Relaxed structures from a DFT study of S substituting for Si at the coincidence interface of C54 TiSi2(001) with two sheets of graphene

They can include metastable forms and reference structures, such as a clean host or a free molecule. Learned potentials proposed many of the starting structures, and made any amorphous part.

A periodic cell (SSi63Ti32), relaxed in r2SCAN+rVV10:
96
Lattice="9.5415 0 0 4.7707 8.214 8.507 4.7707 -8.214 8.507" pbc="T T T"
Ti 2.317 0 0.241
Ti 7.085 -0.004 0.242
Ti 5.885 -2.062 2.37
Ti 10.665 -2.059 2.362
Si 3.515 -0.728 2.362
Si 8.276 -0.725 2.369
Si 5.89 0.721 2.363
Si 10.666 0.716 2.369
Ti 3.511 2.044 2.359
Ti 8.28 2.045 2.37
Si 9.389 -2.76 4.398
Ti 7.078 -4.098 4.485
Si 4.686 -2.772 4.505
Si 7.07 -1.323 4.506
Si 11.862 -1.283 4.478
Ti 4.7 0.004 4.494
Ti 9.469 -0.006 4.495
Si 7.081 1.332 4.488
Si 11.858 1.336 4.494
Si 4.699 2.775 4.488
Si 9.469 2.771 4.497
Ti 7.081 4.108 4.496
Ti 11.859 4.112 4.487
Ti 11.821 -4.085 4.565
Ti 5.892 -6.178 6.618
Ti 10.662 -6.089 6.618
Si 8.192 -4.896 6.615
Si 13.135 -4.898 6.622
Si 5.892 -3.383 6.619
S 10.664 -3.351 6.621
Ti 8.327 -2.09 6.612
Ti 12.997 -2.09 6.624
Si 5.892 -0.713 6.619
Si 10.662 -0.645 6.618
Si 8.27 0.725 6.617
Si 13.055 0.724 6.623
Ti 5.891 2.049 6.617
Ti 10.662 2.065 6.618
Si 8.277 3.385 6.621
Si 13.049 3.385 6.616
Si 5.892 4.828 6.62
Si 10.662 4.824 6.62
Ti 8.278 6.158 6.617
Ti 13.047 6.157 6.618
Si 9.478 -6.878 8.734
Ti 9.503 -4.086 8.674
Si 7.097 -2.772 8.732
Si 14.254 -1.322 8.732
Ti 7.083 0.004 8.745
Ti 11.855 -0.006 8.744
Si 9.466 1.336 8.742
Si 14.243 1.332 8.748
Si 11.855 2.771 8.742
Ti 14.244 4.107 8.743
Si 7.085 5.438 8.747
Si 11.847 5.446 8.738
Si 9.471 6.885 8.747
Si 14.24 6.873 8.747
Si 14.242 -6.891 8.752
Si 11.882 -5.451 8.764
Si 7.071 -5.447 8.759
Ti 14.247 -4.097 8.754
Si 11.936 -2.76 8.839
Si 9.461 -1.282 8.761
Si 7.083 2.775 8.751
Ti 9.466 4.111 8.753
Si 13.02 4.804 10.837
Si 10.66 -4.832 10.86
Si 15.437 -4.831 10.876
Si 8.289 -3.393 10.852
Si 13.076 -3.409 10.909
Ti 10.659 -2.058 10.874
Ti 15.439 -2.061 10.865
Si 8.269 -0.727 10.875
Si 13.05 -0.724 10.867
Si 10.659 0.716 10.869
Si 15.434 0.722 10.875
Ti 8.271 2.045 10.877
Ti 13.044 2.046 10.867
Si 10.661 3.383 10.867
Si 15.437 3.382 10.884
Si 8.265 4.82 10.894
Si 9.47 -2.776 12.996
Si 14.249 -2.767 13.005
Si 11.855 -1.34 12.998
Si 16.623 -1.329 12.997
Ti 9.467 -0.001 12.998
Ti 14.24 -0.004 12.997
Si 11.853 1.322 12.991
Si 16.616 1.336 13.008
Si 9.482 2.767 12.986
Si 14.214 2.763 12.982
Si 10.663 -0.727 15.125
Si 15.433 -0.711 15.125
Si 13.052 0.708 15.122
Si 17.815 0.707 15.13

A periodic cell (C48SSi41Ti21), relaxed in r2SCAN+rVV10 with the first 33 atoms held:
111
Lattice="7.103 4.1253 0 -7.1453 4.1253 0 0.7723 -0.3913 22.6461" pbc="T T T"
C 6.3 3.184 16.144
C 0.373 1.12 16.191
C 2.747 1.121 16.25
C -0.817 1.809 16.179
C 1.558 1.809 16.234
C 3.932 1.809 16.219
C -0.826 3.184 16.191
C 1.55 3.184 16.238
C 3.924 3.184 16.204
C -2.015 3.872 16.206
C 0.36 3.873 16.208
C 2.735 3.872 16.236
C 5.109 3.873 16.162
C 7.485 3.872 16.178
C -2.023 5.246 16.186
C 0.351 5.247 16.192
C 5.1 5.247 16.18
C -0.837 5.934 16.155
C 1.536 5.935 16.239
C 3.912 5.934 16.238
C 1.527 7.309 16.238
C -3.199 3.184 16.254
C -4.39 3.873 16.267
C 2.726 5.246 16.253
Ti 2.7 6.632 19.547
Si 2.602 1.173 19.602
Ti 0.351 2.51 19.553
Ti 5.094 2.506 19.554
Si -1.908 3.836 19.601
Si 2.838 3.839 19.601
Si 7.571 3.85 19.591
Si 0.211 5.307 19.597
Si 4.976 5.291 19.595
Ti 0.768 0.828 1.18
Si -1.577 2.209 1.183
Si 3.175 2.212 1.182
Si -4.035 3.572 1.175
Si 0.718 3.573 1.186
Si 5.472 3.568 1.186
Ti -1.627 4.954 1.182
Ti 3.122 4.955 1.179
Si 0.775 6.341 1.182
Si -0.45 1.5 3.302
Ti -2.806 2.889 3.292
Ti 1.946 2.894 3.305
Si -5.15 4.288 3.298
Si -0.408 4.283 3.307
Si 4.345 4.279 3.29
Si -2.857 5.609 3.301
Si 1.896 5.623 3.294
Ti -0.45 7.011 3.314
Si 1.918 1.501 5.428
Ti -0.452 2.887 5.421
Ti 4.328 2.89 5.402
Si -2.764 4.279 5.425
Si 1.939 4.31 5.437
Si 6.681 4.285 5.435
Si 4.274 5.605 5.421
Ti 1.916 7.017 5.41
Si -0.457 5.611 5.468
Si -3.879 2.327 7.451
Si 0.743 2.262 7.526
Si 3.066 3.448 7.468
Si -6.336 3.689 7.497
Si -1.7 6.234 7.506
Si -1.65 3.484 7.609
Ti 5.478 4.895 7.608
Ti -3.995 4.957 7.604
Ti 0.769 4.998 7.676
Si 3.155 5.009 9.278
Si -0.389 6.966 9.345
Ti 0.812 0.945 9.644
Si 0.665 3.452 9.644
Si 3.179 2.439 9.731
Ti -1.753 4.878 9.702
Si -1.454 2.248 9.812
S -4.096 4.298 10.007
Ti 5.036 4.027 10.769
C -2.019 6.607 12.707
C -0.826 7.297 12.741
C 3.932 3.174 12.835
C -0.82 4.542 12.8
C 6.309 4.549 12.806
C -2.015 5.223 12.778
C 0.37 5.237 12.832
C 0.368 6.607 12.832
C 0.396 1.114 12.923
C -0.812 3.174 12.929
C 3.925 4.55 12.91
C 1.553 4.551 12.947
C 5.114 5.241 12.886
C -1.997 2.493 12.978
C 0.38 2.485 12.965
C 2.748 2.482 12.975
C 1.564 3.173 12.987
C -5.568 4.548 13.025
C -3.189 4.548 13
C -4.382 5.238 13.05
C 2.733 5.242 12.998
C 1.541 7.294 12.999
C -3.183 3.176 13.066
C 2.73 6.611 13.066
Si 1.552 1.837 21.71
Si -0.86 3.167 21.708
Si 3.886 3.168 21.709
Ti -3.228 4.564 21.658
Ti 1.522 4.566 21.662
Ti 6.271 4.563 21.67
Si -0.845 5.959 21.709
Si 3.905 5.957 21.701
Si 1.489 7.298 21.7

A periodic cell (C48SSi41Ti21), relaxed in r2SCAN+rVV10 with the first 33 atoms held:
111
Lattice="7.103 4.1253 0 -7.1453 4.1253 0 0.7723 -0.3913 22.6461" pbc="T T T"
C 6.3 3.184 16.144
C 0.373 1.12 16.191
C 2.747 1.121 16.25
C -0.817 1.809 16.179
C 1.558 1.809 16.234
C 3.932 1.809 16.219
C -0.826 3.184 16.191
C 1.55 3.184 16.238
C 3.924 3.184 16.204
C -2.015 3.872 16.206
C 0.36 3.873 16.208
C 2.735 3.872 16.236
C 5.109 3.873 16.162
C 7.485 3.872 16.178
C -2.023 5.246 16.186
C 0.351 5.247 16.192
C 5.1 5.247 16.18
C -0.837 5.934 16.155
C 1.536 5.935 16.239
C 3.912 5.934 16.238
C 1.527 7.309 16.238
C -3.199 3.184 16.254
C -4.39 3.873 16.267
C 2.726 5.246 16.253
Ti 2.7 6.632 19.547
Si 2.602 1.173 19.602
Ti 0.351 2.51 19.553
Ti 5.094 2.506 19.554
Si -1.908 3.836 19.601
Si 2.838 3.839 19.601
Si 7.571 3.85 19.591
Si 0.211 5.307 19.597
Si 4.976 5.291 19.595
Ti 0.776 0.83 1.182
Si -1.566 2.212 1.181
Si 3.175 2.214 1.181
Si -4.025 3.574 1.18
Si 0.72 3.577 1.185
Si 5.474 3.573 1.191
Ti -1.621 4.957 1.182
Ti 3.128 4.958 1.188
Si 0.782 6.342 1.188
Si -0.448 1.489 3.302
Ti -2.796 2.879 3.292
Ti 1.949 2.901 3.3
Si -5.148 4.274 3.302
Si -0.401 4.295 3.306
Si 4.355 4.291 3.311
Si -2.845 5.629 3.289
Si 1.899 5.628 3.314
Ti -0.447 7.019 3.323
Si 1.921 1.499 5.388
Ti -0.42 2.882 5.4
Ti 4.33 2.89 5.414
Si -2.766 4.279 5.378
Si 1.979 4.311 5.452
Si 6.687 4.289 5.473
Si -0.455 5.631 5.473
Si 4.277 5.601 5.467
Ti 1.94 7.015 5.451
Si -1.638 3.591 7.442
Si 0.818 2.264 7.507
Si 3.097 3.421 7.524
Si -6.305 3.682 7.532
Ti -3.985 4.968 7.499
Si -3.885 2.37 7.599
Si -1.703 6.284 7.556
Ti 0.747 4.979 7.651
Ti 5.486 4.958 7.716
Si 2.992 4.933 9.376
Si -0.304 6.878 9.421
Si 0.825 3.465 9.621
Ti 0.774 0.94 9.664
Si 3.239 2.113 9.734
Ti -1.684 4.723 9.674
Si -4.172 3.833 9.816
S -1.358 2.024 9.9
Ti 4.99 3.926 10.715
C -2.111 6.545 12.726
C 3.839 3.111 12.819
C -0.912 4.48 12.782
C 6.215 4.485 12.802
C -2.107 5.162 12.777
C 0.277 5.174 12.848
C -0.919 7.231 12.763
C 0.303 1.049 12.897
C 0.287 2.421 12.921
C 2.655 2.419 12.946
C -0.906 3.109 12.888
C 3.83 4.489 12.899
C 5.019 5.177 12.879
C 0.274 6.544 12.869
C -2.091 2.429 12.96
C -3.276 3.112 13.05
C 1.471 3.11 12.956
C -5.661 4.485 13.009
C -3.284 4.485 12.975
C 1.46 4.487 12.954
C -4.475 5.176 13.018
C 2.64 5.178 13.013
C 1.447 7.232 13.024
C 2.637 6.547 13.082
Si 1.554 1.839 21.71
Si -0.859 3.168 21.709
Si 3.889 3.172 21.71
Ti -3.227 4.566 21.662
Ti 1.522 4.569 21.663
Ti 6.273 4.565 21.67
Si -0.842 5.964 21.71
Si 3.909 5.958 21.703
Si 1.489 7.298 21.703

A periodic cell (C48SSi41Ti21), relaxed in r2SCAN+rVV10 with the first 33 atoms held:
111
Lattice="7.103 4.1253 0 -7.1453 4.1253 0 0.7723 -0.3913 22.6461" pbc="T T T"
C 6.3 3.184 16.144
C 0.373 1.12 16.191
C 2.747 1.121 16.25
C -0.817 1.809 16.179
C 1.558 1.809 16.234
C 3.932 1.809 16.219
C -0.826 3.184 16.191
C 1.55 3.184 16.238
C 3.924 3.184 16.204
C -2.015 3.872 16.206
C 0.36 3.873 16.208
C 2.735 3.872 16.236
C 5.109 3.873 16.162
C 7.485 3.872 16.178
C -2.023 5.246 16.186
C 0.351 5.247 16.192
C 5.1 5.247 16.18
C -0.837 5.934 16.155
C 1.536 5.935 16.239
C 3.912 5.934 16.238
C 1.527 7.309 16.238
C -3.199 3.184 16.254
C -4.39 3.873 16.267
C 2.726 5.246 16.253
Ti 2.7 6.632 19.547
Si 2.602 1.173 19.602
Ti 0.351 2.51 19.553
Ti 5.094 2.506 19.554
Si -1.908 3.836 19.601
Si 2.838 3.839 19.601
Si 7.571 3.85 19.591
Si 0.211 5.307 19.597
Si 4.976 5.291 19.595
Ti 0.77 0.828 1.178
Si -1.572 2.21 1.182
Si 3.173 2.209 1.177
Si -4.027 3.572 1.172
Si 0.713 3.577 1.176
Si 5.472 3.57 1.189
Ti -1.626 4.955 1.181
Ti 3.125 4.955 1.182
Si 0.779 6.339 1.181
Si -0.447 1.492 3.297
Ti -2.804 2.886 3.289
Ti 1.943 2.904 3.286
Si -5.153 4.274 3.281
Si -0.403 4.292 3.303
Si 4.347 4.284 3.306
Si -2.848 5.63 3.297
Si 1.893 5.615 3.303
Ti -0.446 7.005 3.315
Si 1.926 1.505 5.364
Ti -0.449 2.89 5.395
Ti 4.317 2.898 5.424
Si -2.759 4.287 5.387
Si 6.691 4.27 5.44
Si 4.251 5.606 5.435
Ti 1.929 7.013 5.413
Si 1.95 4.306 5.465
Si -0.436 5.608 5.495
Si 0.779 2.171 7.412
Si -3.929 2.372 7.545
Si 3.039 3.421 7.544
Si -1.71 3.487 7.525
Si -6.289 3.672 7.511
Ti -3.998 4.968 7.493
Si -1.685 6.277 7.53
Ti 5.484 4.914 7.594
Ti 0.731 4.892 7.764
Si 3.126 4.97 9.34
Si -0.281 6.99 9.393
Ti 0.809 1.082 9.65
Ti -1.634 4.865 9.636
Si -1.665 2.231 9.711
Si 3.323 2.085 9.768
Si -4.097 3.812 9.78
S 0.356 3.506 9.925
Ti 5.044 3.969 10.752
C 6.297 4.55 12.768
C -2.028 6.606 12.793
C -0.838 7.295 12.778
C 0.385 1.117 12.869
C 3.921 3.173 12.869
C -0.83 4.545 12.942
C 3.914 4.551 12.902
C -2.021 5.228 12.892
C 5.101 5.241 12.851
C 0.354 6.606 12.888
C -2.009 2.492 12.957
C 0.37 2.484 12.983
C 2.737 2.483 12.998
C -3.196 3.175 13.033
C -0.823 3.173 12.98
C 1.553 3.172 13.037
C -5.578 4.55 12.958
C -3.203 4.547 13.005
C 1.543 4.549 13.028
C -4.395 5.239 13.021
C 0.358 5.237 12.957
C 2.722 5.24 13.011
C 2.718 6.61 13.039
C 1.531 7.296 12.974
Si 1.552 1.839 21.708
Si -0.861 3.166 21.708
Si 3.888 3.17 21.708
Ti -3.228 4.564 21.658
Ti 1.521 4.567 21.658
Ti 6.272 4.564 21.67
Si -0.844 5.962 21.708
Si 3.907 5.957 21.701
Si 1.489 7.296 21.701

A periodic cell (C48SSi41Ti21), relaxed in r2SCAN+rVV10 with the first 33 atoms held:
111
Lattice="7.103 4.1253 0 -7.1453 4.1253 0 0.7723 -0.3913 22.6461" pbc="T T T"
C 6.3 3.184 16.144
C 0.373 1.12 16.191
C 2.747 1.121 16.25
C -0.817 1.809 16.179
C 1.558 1.809 16.234
C 3.932 1.809 16.219
C -0.826 3.184 16.191
C 1.55 3.184 16.238
C 3.924 3.184 16.204
C -2.015 3.872 16.206
C 0.36 3.873 16.208
C 2.735 3.872 16.236
C 5.109 3.873 16.162
C 7.485 3.872 16.178
C -2.023 5.246 16.186
C 0.351 5.247 16.192
C 5.1 5.247 16.18
C -0.837 5.934 16.155
C 1.536 5.935 16.239
C 3.912 5.934 16.238
C 1.527 7.309 16.238
C -3.199 3.184 16.254
C -4.39 3.873 16.267
C 2.726 5.246 16.253
Ti 2.7 6.632 19.547
Si 2.602 1.173 19.602
Ti 0.351 2.51 19.553
Ti 5.094 2.506 19.554
Si -1.908 3.836 19.601
Si 2.838 3.839 19.601
Si 7.571 3.85 19.591
Si 0.211 5.307 19.597
Si 4.976 5.291 19.595
Ti 0.777 0.829 1.171
Si -1.569 2.21 1.172
Si 3.181 2.209 1.176
Si -4.025 3.574 1.172
Si 0.723 3.574 1.177
Si 5.478 3.574 1.178
Ti -1.617 4.953 1.174
Ti 3.129 4.956 1.176
Si 0.788 6.337 1.173
Si -0.438 1.506 3.283
Ti -2.799 2.882 3.28
Ti 1.956 2.902 3.29
Si -5.154 4.275 3.29
Si -0.392 4.291 3.305
Si 4.352 4.283 3.289
Si -2.84 5.608 3.291
Si 1.901 5.623 3.304
Ti -0.444 7 3.289
Si 1.935 1.502 5.383
Ti -0.429 2.882 5.408
Ti 4.354 2.878 5.386
Si -2.732 4.273 5.401
Si 6.692 4.288 5.383
Si 4.262 5.61 5.412
Ti 1.937 7.017 5.428
Si 1.968 4.3 5.459
Si -0.466 5.602 5.474
Si 0.775 2.184 7.53
Si 3.119 3.375 7.481
Ti -4.008 4.934 7.492
Ti 5.468 4.93 7.521
Si 0.627 7.753 7.472
Si -3.889 2.355 7.561
Si -1.597 3.507 7.59
Si -1.59 6.402 7.592
Ti 0.8 4.957 7.705
Si 3.176 4.885 9.299
Ti 0.893 0.716 9.671
Si 3.359 2.116 9.698
Si -1.409 2.154 9.721
Si 0.782 3.301 9.662
Ti -1.45 4.939 9.663
Si -3.832 3.815 9.773
S 0.042 6.745 10.173
Ti 5.142 3.87 10.648
C 3.867 3.175 12.819
C 6.241 4.545 12.84
C 3.856 4.553 12.804
C 5.045 5.243 12.776
C 0.328 1.113 12.912
C -2.065 2.495 12.888
C 2.682 2.484 12.925
C 5.064 2.484 12.891
C 1.511 0.423 13.019
C 2.696 1.115 13.004
C 0.314 2.486 12.95
C -3.252 3.176 12.989
C -0.879 3.175 12.951
C 1.497 3.174 12.97
C 6.249 3.174 12.974
C -3.259 4.549 13.011
C -0.884 4.548 13.01
C 1.488 4.552 13.026
C -2.076 5.233 12.967
C 2.666 5.243 12.955
C 2.664 6.611 13.042
C 0.301 5.239 13.099
C 0.293 6.611 13.126
C 1.476 7.298 13.111
Si 1.552 1.838 21.706
Si -0.857 3.167 21.705
Si 3.89 3.169 21.706
Ti -3.227 4.564 21.657
Ti 1.523 4.567 21.654
Ti 6.272 4.563 21.663
Si -0.844 5.961 21.705
Si 3.907 5.958 21.698
Si 1.491 7.296 21.697

A periodic cell (C48SSi41Ti21), relaxed in r2SCAN+rVV10 with the first 33 atoms held:
111
Lattice="7.103 4.1253 0 -7.1453 4.1253 0 0.7723 -0.3913 22.6461" pbc="T T T"
C 6.3 3.184 16.144
C 0.373 1.12 16.191
C 2.747 1.121 16.25
C -0.817 1.809 16.179
C 1.558 1.809 16.234
C 3.932 1.809 16.219
C -0.826 3.184 16.191
C 1.55 3.184 16.238
C 3.924 3.184 16.204
C -2.015 3.872 16.206
C 0.36 3.873 16.208
C 2.735 3.872 16.236
C 5.109 3.873 16.162
C 7.485 3.872 16.178
C -2.023 5.246 16.186
C 0.351 5.247 16.192
C 5.1 5.247 16.18
C -0.837 5.934 16.155
C 1.536 5.935 16.239
C 3.912 5.934 16.238
C 1.527 7.309 16.238
C -3.199 3.184 16.254
C -4.39 3.873 16.267
C 2.726 5.246 16.253
Ti 2.7 6.632 19.547
Si 2.602 1.173 19.602
Ti 0.351 2.51 19.553
Ti 5.094 2.506 19.554
Si -1.908 3.836 19.601
Si 2.838 3.839 19.601
Si 7.571 3.85 19.591
Si 0.211 5.307 19.597
Si 4.976 5.291 19.595
Ti 0.767 0.839 1.172
Si -1.573 2.218 1.18
Si 3.176 2.218 1.179
Si -4.034 3.583 1.173
Si 0.714 3.586 1.177
Si 5.469 3.578 1.185
Ti -1.63 4.962 1.177
Ti 3.125 4.962 1.18
Si 0.774 6.347 1.179
Si -0.456 1.503 3.3
Ti -2.803 2.894 3.285
Ti 1.941 2.905 3.287
Si -5.158 4.303 3.287
Si -0.407 4.304 3.3
Si 4.346 4.286 3.309
Si -2.851 5.63 3.303
Si 1.9 5.631 3.291
Ti -0.451 7.029 3.309
Si 1.923 1.528 5.398
Ti -0.437 2.905 5.411
Ti 4.292 2.896 5.444
Si -2.77 4.26 5.409
Si 1.959 4.314 5.422
Si -0.484 5.646 5.449
Si 4.266 5.616 5.444
Ti 1.927 7.032 5.387
Si 6.661 4.298 5.454
Si 0.726 2.204 7.501
Si -6.271 3.696 7.469
Ti -3.976 4.962 7.513
Si 3.139 6.308 7.51
Si -1.655 3.494 7.586
Si 3.034 3.61 7.604
Ti 0.722 4.978 7.574
Si -1.695 6.312 7.563
Ti 5.461 4.949 7.71
Si -0.054 6.827 9.352
Si 1.151 3.452 9.506
Ti 0.892 0.897 9.688
Si 3.328 2.25 9.711
Ti -1.621 4.926 9.701
Si -1.173 2.379 9.787
Si -3.997 3.97 9.84
S 4.047 5.367 9.921
Ti 5.391 3.749 10.843
C -1.607 4.963 12.734
C -1.613 6.348 12.726
C -0.41 4.283 12.786
C 6.719 4.288 12.813
C -0.416 7.036 12.772
C 0.807 0.854 12.903
C 0.789 2.226 12.943
C -0.404 2.914 12.892
C 4.341 2.913 12.899
C -2.786 4.285 12.928
C 0.779 4.975 12.865
C 5.522 4.978 12.926
C 0.776 6.347 12.863
C -1.588 2.232 12.953
C 3.155 2.221 13.005
C -2.776 2.914 13.03
C 1.972 2.913 13.021
C -5.159 4.288 13.01
C 1.961 4.29 13.015
C 4.335 4.287 13.009
C -3.974 4.976 13.025
C 1.95 7.034 13.016
C 3.142 4.978 13.091
C 3.139 6.35 13.097
Si 1.552 1.844 21.705
Si -0.859 3.173 21.706
Si 3.89 3.176 21.707
Ti -3.227 4.571 21.656
Ti 1.524 4.573 21.657
Ti 6.274 4.569 21.666
Si -0.843 5.968 21.708
Si 3.909 5.963 21.7
Si 1.491 7.302 21.698

A periodic cell (C48SSi41Ti21), relaxed in r2SCAN+rVV10 with the first 33 atoms held:
111
Lattice="7.103 4.1253 0 -7.1453 4.1253 0 0.7723 -0.3913 22.6461" pbc="T T T"
C 6.3 3.184 16.144
C 0.373 1.12 16.191
C 2.747 1.121 16.25
C -0.817 1.809 16.179
C 1.558 1.809 16.234
C 3.932 1.809 16.219
C -0.826 3.184 16.191
C 1.55 3.184 16.238
C 3.924 3.184 16.204
C -2.015 3.872 16.206
C 0.36 3.873 16.208
C 2.735 3.872 16.236
C 5.109 3.873 16.162
C 7.485 3.872 16.178
C -2.023 5.246 16.186
C 0.351 5.247 16.192
C 5.1 5.247 16.18
C -0.837 5.934 16.155
C 1.536 5.935 16.239
C 3.912 5.934 16.238
C 1.527 7.309 16.238
C -3.199 3.184 16.254
C -4.39 3.873 16.267
C 2.726 5.246 16.253
Ti 2.7 6.632 19.547
Si 2.602 1.173 19.602
Ti 0.351 2.51 19.553
Ti 5.094 2.506 19.554
Si -1.908 3.836 19.601
Si 2.838 3.839 19.601
Si 7.571 3.85 19.591
Si 0.211 5.307 19.597
Si 4.976 5.291 19.595
Ti 0.771 0.827 1.181
Si -1.571 2.207 1.186
Si 3.177 2.209 1.177
Si -4.03 3.569 1.171
Si 0.719 3.574 1.18
Si 5.47 3.567 1.191
Ti -1.626 4.953 1.185
Ti 3.126 4.953 1.18
Si 0.769 6.342 1.18
Si -0.452 1.488 3.305
Ti -2.806 2.885 3.294
Ti 1.945 2.886 3.289
Si -5.144 4.274 3.293
Si -0.407 4.275 3.303
Si 4.347 4.279 3.307
Si -2.859 5.613 3.302
Si 1.896 5.643 3.274
Ti -0.451 7.013 3.322
Si 1.854 1.459 5.379
Ti -0.427 2.882 5.422
Ti 4.299 2.882 5.45
Si -2.756 4.276 5.418
Si 1.935 4.317 5.371
Si 4.271 5.631 5.422
Ti 1.911 7.004 5.428
Si 6.669 4.275 5.472
Si -0.442 5.601 5.452
S 3.082 3.441 7.423
Si -3.925 2.39 7.546
Si -6.291 3.696 7.54
Ti -3.988 5.03 7.529
Si -1.589 6.17 7.507
Si 0.671 2.202 7.563
Si -1.639 3.467 7.584
Ti 5.374 4.859 7.645
Ti 0.816 4.954 7.647
Si -0.33 6.96 9.378
Si 3.092 5.207 9.514
Si 0.672 3.453 9.643
Ti 0.821 0.949 9.745
Ti -1.668 4.866 9.688
Si -1.56 2.246 9.781
Si -4.069 3.709 9.784
Si 3.212 2 9.902
Ti 5.006 3.972 10.761
C 0.376 1.11 12.848
C -0.842 4.541 12.815
C 6.286 4.544 12.757
C -2.036 5.222 12.816
C 5.089 5.236 12.848
C -2.041 6.604 12.764
C -0.849 7.291 12.765
C -2.021 2.488 12.924
C 0.359 2.481 12.913
C -0.835 3.169 12.882
C 3.911 3.17 12.882
C 3.903 4.546 12.932
C 0.348 5.233 12.877
C 0.344 6.603 12.872
C 2.74 1.109 13.047
C 2.726 2.478 13.007
C -3.206 3.171 13.04
C 1.541 3.169 13.002
C -5.59 4.544 12.987
C -3.213 4.543 12.998
C 1.531 4.546 12.998
C 2.712 5.236 13.042
C 1.518 7.291 13.01
C 2.708 6.606 13.08
Si 1.551 1.836 21.708
Si -0.862 3.164 21.709
Si 3.886 3.168 21.707
Ti -3.228 4.563 21.658
Ti 1.521 4.565 21.662
Ti 6.27 4.561 21.672
Si -0.844 5.96 21.71
Si 3.907 5.954 21.7
Si 1.488 7.298 21.699

A periodic cell (C48SSi41Ti21), relaxed in r2SCAN+rVV10 with the first 33 atoms held:
111
Lattice="7.103 4.1253 0 -7.1453 4.1253 0 0.7723 -0.3913 22.6461" pbc="T T T"
C 6.3 3.184 16.144
C 0.373 1.12 16.191
C 2.747 1.121 16.25
C -0.817 1.809 16.179
C 1.558 1.809 16.234
C 3.932 1.809 16.219
C -0.826 3.184 16.191
C 1.55 3.184 16.238
C 3.924 3.184 16.204
C -2.015 3.872 16.206
C 0.36 3.873 16.208
C 2.735 3.872 16.236
C 5.109 3.873 16.162
C 7.485 3.872 16.178
C -2.023 5.246 16.186
C 0.351 5.247 16.192
C 5.1 5.247 16.18
C -0.837 5.934 16.155
C 1.536 5.935 16.239
C 3.912 5.934 16.238
C 1.527 7.309 16.238
C -3.199 3.184 16.254
C -4.39 3.873 16.267
C 2.726 5.246 16.253
Ti 2.7 6.632 19.547
Si 2.602 1.173 19.602
Ti 0.351 2.51 19.553
Ti 5.094 2.506 19.554
Si -1.908 3.836 19.601
Si 2.838 3.839 19.601
Si 7.571 3.85 19.591
Si 0.211 5.307 19.597
Si 4.976 5.291 19.595
Ti 0.768 0.836 1.18
Si -1.569 2.212 1.191
Si 3.178 2.21 1.179
Si -4.019 3.57 1.17
Si 0.715 3.579 1.185
Si 5.471 3.572 1.194
Ti -1.621 4.953 1.192
Ti 3.126 4.957 1.185
Si 0.776 6.344 1.181
Si -0.448 1.512 3.324
Ti -2.803 2.884 3.301
Ti 1.953 2.91 3.288
Si -5.156 4.259 3.261
Si -0.396 4.279 3.334
Si 4.356 4.296 3.308
Si -2.846 5.623 3.303
Si 1.888 5.624 3.294
Ti -0.447 7.012 3.32
Si 1.958 1.463 5.305
Ti 4.32 2.893 5.417
Si -2.751 4.285 5.409
Si 2.012 4.343 5.431
Si 6.694 4.272 5.439
Ti 1.935 7.021 5.405
Ti -0.408 2.883 5.513
Si -0.46 5.624 5.48
Si 4.274 5.616 5.462
Si 3.145 3.494 7.52
Ti -4.048 5.019 7.505
Si 0.783 7.7 7.497
S 0.803 2.335 7.562
Si -3.945 2.385 7.56
Si -1.752 3.562 7.618
Ti 0.756 4.943 7.643
Ti 5.535 4.983 7.613
Si -1.698 6.291 7.555
Si 3.047 4.971 9.365
Si -0.29 6.92 9.419
Ti 0.739 0.993 9.541
Si 3.165 2.193 9.741
Si 0.527 3.496 9.706
Ti -1.754 4.917 9.742
Si -1.618 2.271 9.815
Si -4.175 3.845 9.762
Ti 5.002 3.963 10.735
C -2.066 5.196 12.737
C -2.071 6.58 12.687
C -0.878 7.269 12.748
C 3.879 3.146 12.81
C -0.871 4.515 12.797
C 6.257 4.52 12.79
C 0.343 1.085 12.909
C -2.05 2.465 12.94
C 2.696 2.454 12.947
C -0.865 3.145 12.914
C -3.244 4.519 12.93
C 3.872 4.521 12.892
C 0.317 5.209 12.87
C 5.059 5.212 12.852
C 0.314 6.58 12.866
C 0.327 2.457 12.958
C -3.236 3.148 13.019
C 1.512 3.144 12.987
C -5.62 4.521 13.001
C 1.501 4.522 12.978
C -4.435 5.21 12.998
C 2.682 5.213 13.01
C 1.488 7.268 13.008
C 2.678 6.582 13.06
Si 1.555 1.84 21.708
Si -0.861 3.169 21.711
Si 3.887 3.171 21.71
Ti -3.227 4.566 21.66
Ti 1.521 4.568 21.661
Ti 6.272 4.565 21.674
Si -0.842 5.962 21.713
Si 3.907 5.955 21.7
Si 1.489 7.3 21.702
